Relaxed surfaces of BeS3 (I-43m)

Miller indices refer to the conventional cell with roughly a = 9.8 Å. A slab's termination, or an adsorbate's site, needn't be the most stable one. Unless it was free, the lattice is the bulk crystal's, which may come from another functional.

A (100) slab (18 Be and 54 S atoms), relaxed in r2SCAN with the first 24 atoms held:
72
Lattice="9.917 0 0 0 9.917 0 0 0 27.4726" pbc="T T F"
S 4.959 4.959 11.759
Be 4.959 0 11.985
Be 0 4.959 11.985
S 0 0 12.212
S 6.208 1.15 13.215
S 8.767 3.709 13.215
S 1.15 6.208 13.215
S 3.709 8.767 13.215
S 1.249 1.249 13.315
S 8.668 8.668 13.315
Be 2.479 0 14.465
Be 7.438 0 14.465
S 4.959 2.252 14.465
Be 0 2.479 14.465
S 2.252 4.959 14.465
S 7.665 4.959 14.465
Be 0 7.438 14.465
S 4.959 7.665 14.465
S 8.668 1.249 15.614
S 1.249 8.668 15.614
S 3.709 1.15 15.714
S 1.15 3.709 15.714
S 8.767 6.208 15.714
S 6.208 8.767 15.714
S 9.037 0.848 7.068
S 5.045 4.881 7.271
S 0.824 7.723 7.814
S 1.267 5.698 7.937
S 5.999 1.207 8.079
S 8.553 3.825 8.126
S 3.872 8.61 8.195
S 7.664 0.075 8.398
S 3.798 3.622 8.368
S 6.281 6.157 8.369
S 9.693 2.191 8.505
S 1.99 8.718 9.107
Be 0.006 4.995 9.507
Be 4.89 9.899 9.543
Be 2.523 4.864 9.551
Be 5.032 7.411 9.561
Be 4.93 2.477 9.697
Be 7.438 5.03 9.704
S 3.731 6.175 10.618
S 3.766 1.19 10.728
S 6.238 3.698 10.732
S 1.184 3.786 10.675
S 8.782 6.171 10.684
S 6.12 8.727 10.704
S 0 0 16.718
Be 4.961 0.003 16.945
Be 0.002 4.959 16.945
S 4.978 4.981 16.999
S 3.713 3.713 18.055
S 6.233 6.234 18.085
S 6.103 1.288 18.18
S 8.634 3.818 18.182
S 1.286 6.101 18.18
S 3.818 8.636 18.182
Be 4.884 2.568 19.382
Be 2.567 4.883 19.382
Be 7.363 5.04 19.4
Be 5.04 7.365 19.4
S 7.203 0.046 19.453
S 9.87 2.71 19.452
S 0.044 7.203 19.452
S 2.71 9.871 19.452
S 3.755 1.275 20.586
S 1.274 3.755 20.586
S 5.72 4.198 20.589
S 4.197 5.721 20.588
S 8.672 6.142 20.608
S 6.14 8.674 20.608

A (100) slab (18 Be and 54 S atoms), relaxed in r2SCAN:
72
Lattice="9.917 0 0 0 9.917 0 0 0 28.4755" pbc="T T F"
S 0 0 6.975
Be 4.959 0 7.665
S 6.431 1.174 7.936
S 3.486 8.743 7.936
S 1.188 1.314 8.084
S 8.729 8.603 8.084
S 8.602 3.801 8.156
S 1.315 6.116 8.156
S 4.859 2.228 9.036
S 5.058 7.689 9.036
Be 2.337 0.054 9.289
Be 9.822 2.59 9.273
Be 0.095 7.327 9.273
Be 7.58 9.863 9.289
S 7.595 4.862 9.585
S 2.322 5.055 9.585
S 3.752 1.169 10.425
S 6.165 8.748 10.425
S 8.684 1.229 10.451
S 1.233 8.688 10.451
S 1.124 3.642 10.609
S 8.793 6.275 10.609
S 0 0 11.59
Be 4.959 0 11.756
Be 0 4.959 11.762
S 4.959 4.959 11.988
S 6.104 1.241 12.977
S 8.656 3.807 12.994
S 1.261 6.11 12.994
S 3.813 8.676 12.977
S 3.706 3.71 13.088
S 6.211 6.207 13.088
S 2.71 0 14.238
S 7.207 0 14.238
Be 4.959 2.493 14.238
S 0 2.712 14.238
Be 2.467 4.959 14.238
Be 7.45 4.959 14.238
S 0 7.205 14.238
Be 4.959 7.424 14.238
S 6.211 3.71 15.387
S 3.706 6.207 15.387
S 3.813 1.241 15.499
S 1.261 3.807 15.482
S 8.656 6.11 15.482
S 6.104 8.676 15.499
S 4.959 4.959 16.487
Be 4.959 0 16.719
Be 0 4.959 16.713
S 0 0 16.886
S 8.793 3.642 17.867
S 1.124 6.275 17.867
S 1.233 1.229 18.025
S 8.684 8.688 18.025
S 6.165 1.169 18.051
S 3.752 8.748 18.051
S 2.322 4.862 18.89
S 7.595 5.055 18.89
Be 7.58 0.054 19.186
Be 0.095 2.59 19.203
Be 9.822 7.327 19.203
Be 2.337 9.863 19.186
S 5.058 2.228 19.439
S 4.859 7.689 19.439
S 1.315 3.801 20.32
S 8.602 6.116 20.32
S 8.729 1.314 20.392
S 1.188 8.603 20.392
S 3.486 1.174 20.539
S 6.431 8.743 20.539
Be 4.959 0 20.811
S 0 0 21.501

A (211) slab (18 Be and 54 S atoms), relaxed in r2SCAN with the first 33 atoms held:
72
Lattice="8.5884 0 0 0 14.0248 0 0 0 26.4801" pbc="T T F"
S 3.527 1.767 10.682
S 3.527 12.258 10.682
Be 1.431 1.753 10.756
S 1.3 5.099 10.849
S 1.3 8.926 10.849
Be 1.431 12.272 10.756
S 4.163 0 11.583
S 6.482 3.577 11.727
S 6.482 10.448 11.727
S 6.505 7.012 11.834
S 4.425 7.012 11.953
S 0.779 1.81 12.748
S 7.288 1.914 12.688
S 7.288 12.111 12.688
S 0.779 12.215 12.748
S 0.664 5.203 12.829
Be 7.157 5.259 12.78
S 0.664 8.822 12.829
Be 7.157 8.766 12.78
Be 1.431 3.506 13.792
S 3.527 3.577 13.817
S 3.527 10.448 13.817
Be 1.431 10.519 13.792
S 3.619 7.012 13.874
S 6.389 5.245 14.731
S 6.389 8.779 14.731
Be 4.294 5.259 14.805
Be 4.294 8.766 14.805
S 4.163 1.914 14.897
S 4.163 12.111 14.897
S 7.026 7.012 15.631
S 0.756 3.436 15.776
S 0.756 10.589 15.776
S 7.097 1.1 7.286
S 7.097 12.925 7.286
S 3.733 3.388 7.677
S 3.733 10.637 7.677
S 3.729 0 7.765
S 1.655 0 7.883
S 4.614 5.095 8.278
S 4.614 8.93 8.278
S 6.595 5.074 8.632
S 6.595 8.951 8.632
Be 4.354 1.738 8.77
Be 4.354 12.287 8.77
S 6.395 1.569 9.134
S 6.395 12.456 9.134
Be 7.181 3.436 9.744
Be 7.181 10.589 9.744
S 0.808 0 9.792
S 0.687 3.431 9.75
S 0.687 10.593 9.75
S 7.445 0 15.733
S 0.917 0 15.84
Be 1.451 1.77 16.82
S 1.58 5.05 16.792
S 3.675 5.179 16.813
S 3.675 8.846 16.813
S 1.58 8.974 16.792
Be 1.451 12.255 16.82
S 3.528 1.793 16.878
S 3.528 12.232 16.878
Be 4.563 3.447 17.516
Be 4.563 10.578 17.516
S 6.49 0 17.598
Be 7.164 1.827 18.314
Be 7.164 12.198 18.314
S 6.265 3.525 18.417
S 6.265 10.5 18.417
S 0.609 1.784 18.739
S 0.609 12.241 18.739
S 1.15 0 19.683

A (321) slab (24 Be and 72 S atoms), relaxed in r2SCAN with the first 40 atoms held:
96
Lattice="8.5884 0 0 -2.8628 21.4232 0 0 0 26.6096" pbc="T T F"
S 3.527 0.793 11.308
S 3.619 16.771 11.324
Be 1.431 0.765 11.378
S 6.389 11.412 11.415
Be 4.294 11.477 11.378
S 1.3 20.311 11.858
Be 7.157 9.564 12.04
Be 4.294 14.92 12.04
S 1.3 4.033 12.101
S 0.664 9.629 12.078
S 6.389 14.966 12.099
S 4.425 18.223 12.582
S 6.482 2.372 12.676
S -2.084 18.313 12.66
S 1.3 7.791 12.824
S 0.756 12.992 12.783
S 0.779 0.444 13.344
S 7.288 0.558 13.305
S 3.527 11.094 13.291
S 6.505 5.726 13.43
Be 1.431 11.094 13.365
Be -1.431 16.45 13.365
S 0.664 16.376 13.376
S 4.425 5.703 13.547
Be 7.157 3.826 14.028
S 6.482 9.12 13.975
Be 1.431 14.537 14.028
S 3.527 14.565 13.958
S 0.664 3.761 14.065
S 4.163 12.659 14.509
Be 1.431 1.913 14.691
S 3.527 1.977 14.728
S 0.664 7.315 14.749
Be 7.157 7.269 14.691
S 1.3 17.805 14.751
S -1.3 10.572 15.232
S 0.779 10.662 15.31
S -2.106 16.144 15.327
S 3.619 5.34 15.433
S 4.163 0.14 15.475
S 0.842 17.722 7.414
S 4.212 20.038 7.434
S 1.81 15.966 7.455
S 7.099 0.778 7.849
S 3.746 15.898 7.986
S 0.863 21.003 8.116
S -1.21 20.974 8.22
S 3.763 2.926 8.611
Be 1.486 19.12 8.801
S 3.526 19.229 9.17
Be 4.349 1.112 9.415
S -2.178 17.279 9.408
Be 4.315 17.29 9.409
S 6.635 10.387 9.591
S 6.394 0.897 9.75
S 4.522 4.427 9.72
S 6.536 4.445 9.937
S 3.566 10.064 10.029
S -2.062 20.647 10.098
S -1.572 15.427 10.165
S 6.541 8.498 10.299
S 0.683 2.607 10.707
Be 7.175 2.631 10.697
Be -1.438 18.749 10.712
S 0.641 18.741 10.672
S 3.639 13.392 10.761
S 4.285 8.425 10.899
S 1.557 13.362 10.891
Be 1.688 8.827 15.7
S 4.586 19.559 15.939
Be 4.305 3.455 16.027
S 6.392 3.453 15.951
S 0.817 14.247 16.019
S -1.276 14.375 16.033
S -1.942 19.524 16.045
Be 4.31 7.083 16.301
S 0.755 1.487 16.632
S 6.369 6.95 16.613
S 3.4 8.759 16.59
Be -1.416 17.593 16.663
S 0.661 17.561 16.719
Be 1.701 15.819 17.036
S 6.967 5.019 17.189
Be -1.408 21.078 17.343
S 0.67 21.1 17.407
S 3.626 19.198 17.766
S 1.568 2.901 17.916
S 3.401 15.579 17.912
S 3.668 3.032 17.984
Be 4.297 17.267 18.126
Be 4.561 1.191 18.34
S -2.259 17.225 18.548
Be 4.3 20.858 18.812
S 6.27 1.091 19.227
S -2.256 20.729 19.226
S -1.716 18.796 19.813

A (321) slab (24 Be and 72 S atoms), relaxed in r2SCAN with the first 40 atoms held:
96
Lattice="8.5884 0 0 -2.8628 21.4232 0 0 0 26.6096" pbc="T T F"
S 3.527 0.793 11.308
S 3.619 16.771 11.324
Be 1.431 0.765 11.378
S 6.389 11.412 11.415
Be 4.294 11.477 11.378
S 1.3 20.311 11.858
Be 7.157 9.564 12.04
Be 4.294 14.92 12.04
S 1.3 4.033 12.101
S 0.664 9.629 12.078
S 6.389 14.966 12.099
S 4.425 18.223 12.582
S 6.482 2.372 12.676
S -2.084 18.313 12.66
S 1.3 7.791 12.824
S 0.756 12.992 12.783
S 0.779 0.444 13.344
S 7.288 0.558 13.305
S 3.527 11.094 13.291
S 6.505 5.726 13.43
Be 1.431 11.094 13.365
Be -1.431 16.45 13.365
S 0.664 16.376 13.376
S 4.425 5.703 13.547
Be 7.157 3.826 14.028
S 6.482 9.12 13.975
Be 1.431 14.537 14.028
S 3.527 14.565 13.958
S 0.664 3.761 14.065
S 4.163 12.659 14.509
Be 1.431 1.913 14.691
S 3.527 1.977 14.728
S 0.664 7.315 14.749
Be 7.157 7.269 14.691
S 1.3 17.805 14.751
S -1.3 10.572 15.232
S 0.779 10.662 15.31
S -2.106 16.144 15.327
S 3.619 5.34 15.433
S 4.163 0.14 15.475
S 0.873 17.732 7.387
S 4.196 20.044 7.435
S 1.766 15.943 7.591
S 7.11 0.777 7.859
S 3.738 15.889 7.988
S 0.862 21.01 8.117
S -1.212 20.996 8.224
S 3.751 2.929 8.616
Be 1.485 19.122 8.796
S 3.53 19.229 9.174
Be 4.346 1.117 9.416
S -2.175 17.277 9.408
Be 4.319 17.28 9.404
S 6.63 10.39 9.588
S 4.544 4.46 9.658
S 6.392 0.897 9.754
S 6.549 4.444 9.93
S 3.565 10.059 10.034
S -2.062 20.648 10.1
S -1.564 15.428 10.167
S 6.545 8.5 10.296
S 0.682 2.607 10.707
Be 7.175 2.629 10.699
Be -1.437 18.746 10.711
S 0.641 18.743 10.669
S 3.64 13.39 10.763
S 4.29 8.423 10.901
S 1.558 13.36 10.891
Be 1.688 8.827 15.7
S 4.585 19.559 15.938
Be 4.304 3.455 16.027
S 6.392 3.452 15.95
S 0.817 14.248 16.02
S -1.276 14.375 16.034
S -1.943 19.524 16.044
Be 4.31 7.083 16.301
S 0.755 1.488 16.631
S 6.369 6.949 16.613
S 3.401 8.76 16.588
Be -1.417 17.593 16.662
S 0.661 17.562 16.719
Be 1.7 15.819 17.037
S 6.968 5.019 17.189
Be -1.409 21.078 17.343
S 0.669 21.1 17.407
S 3.625 19.199 17.765
S 1.568 2.903 17.915
S 3.399 15.581 17.916
S 3.667 3.032 17.983
Be 4.296 17.268 18.127
Be 4.56 1.191 18.34
S -2.26 17.226 18.547
Be 4.299 20.859 18.81
S 6.27 1.092 19.225
S -2.257 20.729 19.226
S -1.717 18.797 19.813

A (110) slab (12 Be and 36 S atoms), relaxed in r2SCAN with the first 24 atoms held:
48
Lattice="8.5884 0 0 -2.8628 8.0972 0 0 0 25.8717" pbc="T T F"
S 6.389 0.025 10.236
S -2.106 6.032 10.236
Be 4.294 0 10.306
Be -1.431 4.049 10.306
S 3.619 1.984 10.377
S 0.664 4.073 10.377
S 7.026 1.105 11.899
S -1.3 6.992 11.899
S 6.389 3.085 12.003
S 3.527 4.987 12.045
S 0.779 7.052 12.003
Be 4.294 3.036 12.059
Be 1.431 5.061 12.059
S 3.642 2.09 13.812
S 1.562 2.21 13.812
S 0.756 4.13 13.812
S 4.163 5.888 13.812
Be 4.294 3.036 15.566
S 6.389 3.085 15.622
S 3.527 4.987 15.579
Be 1.431 5.061 15.566
S 0.779 7.052 15.622
S 7.026 1.105 15.726
S -1.3 6.992 15.726
S 4.602 6.509 6.381
S 6.682 0.203 6.742
S -2.036 6.368 6.742
S 1.088 1.539 6.802
Be 7.207 1.044 8.618
S 6.503 3.022 8.587
Be -1.418 7.143 8.618
S 0.682 7.138 8.587
S 0.693 0.98 8.68
S 4.418 2.932 8.7
S 1.292 5.143 8.7
Be 4.286 0.008 17.334
S 3.618 1.989 17.258
Be -1.421 4.044 17.334
S 0.669 4.074 17.258
S 6.38 0.01 17.377
S -2.117 6.019 17.377
Be 7.423 1.121 18.767
Be -1.418 7.372 18.767
S 4.437 2.899 18.934
S 1.254 5.15 18.934
S 6.537 2.988 19.034
S 0.638 7.159 19.034
S 0.548 0.775 19.585

A (100) slab (36 Be and 108 S atoms), relaxed in r2SCAN:
144
Lattice="9.917 0 0 0 19.8341 0 0 0 28.4755" pbc="T T F"
S 4.99 5.246 6.977
S 5.007 14.485 6.978
S 3.581 1.657 7.496
S 8.307 15.968 7.66
S 0.828 4.191 7.908
S 5.731 18.549 7.891
S 6.18 3.883 8.016
Be 4.04 19.705 7.982
S 3.647 6.386 8.112
S 6.278 13.278 8.082
S 1.357 13.838 8.052
Be 0.193 15.52 8.072
S 3.841 15.849 8.072
S 8.558 6.294 8.187
S 3.876 10.826 8.207
S 6.266 8.522 8.261
Be 4.762 2.54 8.883
S 6.998 0.007 8.979
Be 7.528 14.701 9.04
S 9.808 2.884 9.147
Be 2.278 5.089 9.124
S 0.14 12.559 9.204
Be 5.074 17.101 9.245
S 9.851 7.373 9.319
Be 5.055 12.098 9.322
Be 7.345 5.01 9.354
Be 4.921 7.426 9.427
S 7.356 9.771 9.438
Be 2.73 14.652 9.377
S 0.672 17.064 9.411
S 2.584 19.095 9.37
S 2.719 9.872 9.582
S 3.486 3.682 10.133
S 5.871 1.204 10.221
S 6.375 15.899 10.317
S 8.845 13.697 10.416
S 3.91 13.397 10.505
S 8.593 3.85 10.56
S 6.016 6.071 10.6
S 1.164 6.234 10.554
S 3.867 18.16 10.649
S 6.244 11.015 10.685
S 1.674 15.886 10.744
S 3.842 8.574 10.782
S 4.654 4.761 11.471
S 5.18 14.692 11.53
Be 4.938 19.776 11.617
S 0.023 0.051 11.836
Be 9.863 5.018 11.754
Be 0.135 14.772 11.773
Be 5.029 9.831 11.923
S 0.027 9.951 12.129
S 3.716 1.146 12.812
S 6.255 18.675 12.823
S 1.146 3.759 12.932
S 8.864 16.058 12.914
S 1.273 18.614 12.926
S 8.679 1.268 12.95
S 8.755 6.244 13.042
S 3.781 11.024 13.135
S 1.238 13.55 13.067
S 1.258 8.679 13.222
S 6.257 8.73 13.193
S 8.692 11.188 13.246
S 5.048 2.261 13.976
Be 2.509 0.016 14.097
Be 7.477 -0.002 14.077
Be 9.913 2.491 14.137
Be 0.06 17.371 14.103
S 5.009 17.596 14.103
S 2.242 4.959 14.238
S 7.637 4.959 14.238
S 2.34 14.876 14.238
S 7.77 14.876 14.238
Be 9.913 7.426 14.338
Be 2.509 9.901 14.379
Be 7.477 9.919 14.399
S 5.009 12.155 14.372
Be 0.06 12.38 14.372
S 5.048 7.656 14.499
S 8.692 18.563 15.23
S 1.258 1.238 15.254
S 6.257 1.187 15.283
S 3.781 18.727 15.341
S 8.755 3.673 15.434
S 1.238 16.201 15.408
S 1.146 6.158 15.544
S 8.679 8.649 15.525
S 1.273 11.137 15.549
S 8.864 13.693 15.561
S 3.716 8.771 15.663
S 6.255 11.076 15.653
S 0.027 19.801 16.347
Be 5.029 0.086 16.552
S 0.023 9.866 16.64
Be 9.863 4.899 16.721
Be 0.135 14.979 16.703
Be 4.938 9.975 16.858
S 5.18 15.059 16.946
S 4.654 5.156 17.005
S 3.842 1.343 17.693
S 1.674 13.865 17.732
S 3.867 11.591 17.826
S 6.244 18.736 17.79
S 1.164 3.683 17.922
S 6.016 3.846 17.876
S 8.593 6.067 17.916
S 3.91 16.354 17.971
S 8.845 16.054 18.059
S 6.375 13.852 18.158
S 3.486 6.235 18.343
S 5.871 8.713 18.254
S 2.719 0.045 18.894
S 7.356 0.146 19.038
Be 4.921 2.491 19.048
Be 7.345 4.907 19.122
S 2.584 10.656 19.106
S 0.672 12.687 19.065
Be 2.73 15.099 19.098
S 9.851 2.544 19.157
Be 5.074 12.65 19.231
Be 5.055 17.653 19.154
S 9.808 7.034 19.329
S 0.14 17.192 19.271
Be 2.278 4.828 19.352
Be 7.528 15.05 19.436
S 6.998 9.91 19.496
Be 4.762 7.377 19.592
S 6.266 1.395 20.215
S 8.558 3.623 20.289
S 3.876 18.925 20.269
S 3.647 3.531 20.364
S 3.841 13.902 20.404
Be 0.193 14.231 20.403
S 1.357 15.914 20.424
S 6.278 16.473 20.394
S 6.18 6.034 20.459
Be 4.04 10.047 20.494
S 0.828 5.726 20.568
S 5.731 11.202 20.584
S 8.307 13.783 20.816
S 3.581 8.26 20.979
S 4.99 4.671 21.498
S 5.007 15.266 21.497
